Relaxed structures from a DFT study of a 5-layer stack of BN in Ab Ca Bc Ab Ba stacking; sites lettered from the bottom, anions in capitals

They can include metastable forms, forms that only their symmetry keeps from distorting, and reference structures, such as a clean host or a free molecule. Many lattices were held, and may come from another functional.

A free-standing sheet (5 B and 5 N atoms), relaxed in r2SCAN+rVV10:
10
Lattice="2.1632 -1.2489 0 2.1632 1.2489 0 0 0 27" pbc="T T F"
N 0 0 6.957
B 1.442 0 6.959
B 0 0 10.235
N 2.884 0 10.236
N 1.442 0 13.5
B 2.884 0 13.499
N 0 0 16.761
B 1.442 0 16.761
B 0 0 20.045
N 1.442 0 20.047

A free-standing sheet (5 B and 5 N atoms), relaxed in rev-vdW-DF2:
10
Lattice="2.1726 -1.2544 0 2.1726 1.2544 0 0 0 27" pbc="T T F"
N 0 0 6.965
B 1.448 0 6.966
B 0 0 10.237
N 2.897 0 10.238
N 1.448 0 13.499
B 2.897 0 13.498
N 0 0 16.757
B 1.448 0 16.757
B 0 0 20.041
N 1.448 0 20.042

A free-standing sheet (5 B and 5 N atoms), relaxed in optB86b-vdW:
10
Lattice="2.1739 -1.2551 0 2.1739 1.2551 0 0 0 27" pbc="T T F"
N 0 0 6.99
B 1.449 0 6.991
B 0 0 10.248
N 2.899 0 10.249
N 1.449 0 13.499
B 2.899 0 13.498
N 0 0 16.746
B 1.449 0 16.746
B 0 0 20.016
N 1.449 0 20.017

A free-standing sheet (5 B and 5 N atoms), relaxed in LDA:
10
Lattice="2.156 -1.2447 0 2.156 1.2447 0 0 0 27" pbc="T T F"
N 0 0 7.037
B 1.437 0 7.038
B 0 0 10.264
N 2.875 0 10.265
N 1.437 0 13.498
B 2.875 0 13.497
N 0 0 16.726
B 1.437 0 16.726
B 0 0 19.973
N 1.437 0 19.975
